Relaxed structures: P63/mmc Zr(10-10) on P213 RhSi(100)

4 cells of Zr(10-10) on 3 of RhSi(100), with [1-210] along [011]; the film is strained by +2.2% and −3.5% in the plane and +0.2% along its normal. The learned potential PET-MAD placed the film on the substrate, for up to three pairs of terminations. DFT then relaxed up to 6 Å on each side of the interface, with the rest of the substrate held and the rest of the film rigid, and the same atoms of each slab alone.

The interface (Rh30Si30Zr40), relaxed in r2SCAN+rVV10:
100
Lattice="4.6776 4.6776 0 -9.3552 4.6776 0 0 0 38.4" pbc="T T F"
Si -0.51 1.924 7.33
Rh -2.799 2.722 7.349
Rh 1.879 2.722 7.349
Si -5.188 6.602 7.33
Si -0.51 6.602 7.33
Rh -2.799 7.4 7.349
Si -7.427 5.088 7.996
Si -2.75 5.088 7.996
Si 1.928 5.088 7.996
Rh -5.114 4.27 8.129
Rh -0.437 4.27 8.129
Rh 4.241 4.27 8.129
Si -1.905 2.77 9.545
Si -6.582 7.448 9.545
Si -1.905 7.448 9.545
Rh 0.424 1.891 9.6
Rh -4.253 6.569 9.6
Rh 0.424 6.569 9.6
Si -4.247 4.249 10.404
Si 0.431 4.249 10.404
Rh -6.584 5.128 10.438
Rh -1.906 5.128 10.438
Rh 2.772 5.128 10.438
Si -4.247 8.927 10.404
Si -0.439 1.909 11.886
Rh -2.784 2.797 11.871
Rh 1.894 2.797 11.871
Si -5.116 6.587 11.886
Si -0.439 6.587 11.886
Rh -2.784 7.474 11.871
Si -2.774 5.106 12.738
Si 1.882 5.107 12.708
Rh -5.153 4.219 12.768
Rh -0.452 4.227 12.755
Si -7.444 5.093 12.752
Rh -5.135 8.883 12.755
Rh 0.469 1.853 14.161
Si -1.921 2.797 14.202
Rh -4.192 6.517 14.151
Rh 0.442 6.595 14.204
Si -6.544 7.379 14.313
Si -1.911 7.457 14.279
Si 0.451 4.229 15.045
Rh 2.731 5.109 14.996
Si -4.241 8.848 15.041
Si -4.283 4.306 15.117
Rh -6.599 5.103 15.135
Rh -1.84 5.136 15.116
Si -0.51 1.955 16.376
Rh -2.803 2.881 16.513
Rh 1.751 2.66 16.605
Si -0.427 6.615 16.648
Rh -2.824 7.447 16.568
Rh 4.074 4.198 17.24
Si 1.867 5.253 17.237
Si -2.715 5.103 17.426
Rh -5.177 4.259 17.477
Rh -0.384 4.3 17.46
Si -7.671 4.965 17.565
Si -5.606 6.615 17.803
Zr -0.618 1.616 19.044
Zr -1.835 7.232 19.163
Zr 1.894 3.715 19.363
Zr -3.648 2.063 19.488
Zr -4.057 5.189 19.724
Zr -4.47 8.214 19.932
Zr -1.268 4.289 20.066
Zr -6.866 5.584 20.189
Zr 2.991 5.144 21.861
Zr 0.612 2.607 22.003
Zr -5.202 3.726 22.081
Zr -2.821 6.307 22.088
Zr -2.299 3.307 22.816
Zr 0.081 5.536 22.789
Zr -5.768 6.84 22.773
Zr -8.123 4.47 22.944
Zr -0.524 1.514 24.792
Zr 1.814 3.853 24.792
Zr -4.032 5.022 24.792
Zr -1.694 7.361 24.792
Zr -3.449 2.099 25.691
Zr -1.11 4.438 25.691
Zr -6.957 5.608 25.691
Zr -4.618 7.947 25.691
Zr 0.644 2.685 27.591
Zr -5.203 3.854 27.591
Zr 2.983 5.024 27.591
Zr -2.864 6.193 27.591
Zr -2.281 3.271 28.444
Zr -8.128 4.441 28.444
Zr 0.058 5.61 28.444
Zr -5.789 6.779 28.444
Zr -0.53 1.514 30.311
Zr 1.809 3.853 30.311
Zr -4.038 5.022 30.311
Zr -1.699 7.361 30.311
Zr -3.458 2.101 31.151
Zr -1.119 4.439 31.151
Zr -6.967 5.609 31.151
Zr -4.628 7.948 31.151

The strained slab of P63/mmc Zr(10-10) alone (Zr40), relaxed in r2SCAN+rVV10:
40
Lattice="4.6776 4.6776 0 -9.3552 4.6776 0 0 0 25.6" pbc="T T F"
Zr -0.564 1.514 6.796
Zr 1.775 3.853 6.796
Zr -4.072 5.023 6.796
Zr -1.733 7.362 6.796
Zr -3.486 2.1 7.673
Zr -1.148 4.439 7.673
Zr -6.995 5.608 7.673
Zr -4.656 7.947 7.673
Zr 0.605 2.682 9.54
Zr -5.242 3.852 9.54
Zr 2.943 5.021 9.54
Zr -2.904 6.19 9.54
Zr -2.319 3.267 10.46
Zr -8.166 4.437 10.46
Zr 0.02 5.606 10.46
Zr -5.827 6.775 10.46
Zr -0.565 1.512 12.352
Zr 1.774 3.851 12.352
Zr -4.073 5.021 12.352
Zr -1.734 7.359 12.352
Zr -3.49 2.098 13.251
Zr -1.151 4.437 13.251
Zr -6.998 5.606 13.251
Zr -4.659 7.945 13.251
Zr 0.603 2.683 15.152
Zr -5.244 3.853 15.152
Zr 2.942 5.022 15.152
Zr -2.905 6.192 15.152
Zr -2.321 3.269 16.004
Zr -8.168 4.439 16.004
Zr 0.017 5.608 16.004
Zr -5.83 6.778 16.004
Zr -0.57 1.512 17.872
Zr 1.769 3.851 17.872
Zr -4.078 5.02 17.872
Zr -1.739 7.359 17.872
Zr -3.499 2.099 18.712
Zr -1.16 4.438 18.712
Zr -7.007 5.607 18.712
Zr -4.668 7.946 18.712
